Relaxed structures: P-3m1 Ni2In3(10-10) on Pna21 BeSiN2(010)

4 cells of Ni2In3(10-10) on 4 of BeSiN2(010), with [2-423] along [100]; the film is strained by +4.0% and −3.1% in the plane and +0.0% along its normal. The learned potential PET-MAD placed the film on the substrate, for up to three pairs of terminations. DFT then relaxed up to 6 Å on each side of the interface, with the rest of the substrate held and the rest of the film rigid, and the same atoms of each slab alone.

The strained slab of P-3m1 Ni2In3(10-10) alone (48 In and 32 Ni atoms), relaxed in r2SCAN+rVV10:
80
Lattice="0 9.9389 0 -9.3444 -4.9695 0 0 0 28" pbc="T T F"
In -3.465 0.399 7.057
In -8.142 2.887 7.058
In -1.133 4.128 7.058
In -5.803 6.612 7.057
In -8.966 -4.157 8.21
In -6.63 -0.43 8.208
In -4.295 3.297 8.209
In -1.958 7.025 8.208
Ni -4.301 -1.649 8.333
Ni -8.973 0.836 8.333
Ni -1.965 2.078 8.333
Ni -6.638 4.563 8.333
Ni -6.734 -2.805 9.575
Ni -4.398 0.922 9.574
Ni -9.07 3.407 9.576
Ni -2.062 4.649 9.576
In -9.099 -1.59 9.653
In -2.091 -0.348 9.655
In -6.764 2.136 9.653
In -4.427 5.865 9.653
In -4.956 -1.276 10.83
In -2.62 2.45 10.83
In -7.291 4.935 10.83
In -0.284 6.178 10.83
In -7.727 -2.271 12.119
Ni -3.094 0.221 12.13
In -5.391 1.456 12.119
Ni -7.766 2.706 12.129
Ni -0.758 3.948 12.129
In -3.055 5.183 12.119
Ni -5.43 6.433 12.129
In -0.718 8.91 12.12
Ni -5.584 -0.931 13.371
In -7.945 0.322 13.37
In -0.937 1.564 13.37
Ni -3.248 2.796 13.371
In -5.609 4.049 13.37
Ni -7.92 5.281 13.371
Ni -0.912 6.523 13.371
In -3.273 7.776 13.37
In -6.09 -3.146 14.633
In -3.754 0.581 14.633
In -8.426 3.066 14.633
In -1.418 4.308 14.633
In -8.908 -4.133 15.895
Ni -4.26 -1.636 15.894
In -6.572 -0.405 15.895
Ni -8.932 0.848 15.894
Ni -1.924 2.091 15.894
In -4.236 3.322 15.895
Ni -6.596 4.575 15.894
In -1.9 7.049 15.895
Ni -6.764 -2.77 17.142
Ni -4.428 0.957 17.142
Ni -9.1 3.442 17.142
Ni -2.092 4.684 17.142
In -9.108 -1.547 17.218
In -2.1 -0.304 17.218
In -6.772 2.18 17.218
In -4.436 5.907 17.218
In -4.925 -1.266 18.359
In -2.588 2.461 18.359
In -7.261 4.946 18.359
In -0.252 6.188 18.359
Ni -3.133 0.264 19.701
Ni -7.805 2.749 19.701
Ni -0.797 3.991 19.701
Ni -5.469 6.476 19.701
In -7.776 -2.279 19.851
In -5.44 1.448 19.851
In -3.104 5.175 19.851
In -0.768 8.902 19.851
Ni -5.73 -0.965 20.699
Ni -3.394 2.762 20.699
Ni -8.066 5.247 20.699
Ni -1.058 6.489 20.699
In -8.06 0.425 20.946
In -1.052 1.667 20.946
In -5.724 4.152 20.946
In -3.388 7.879 20.946
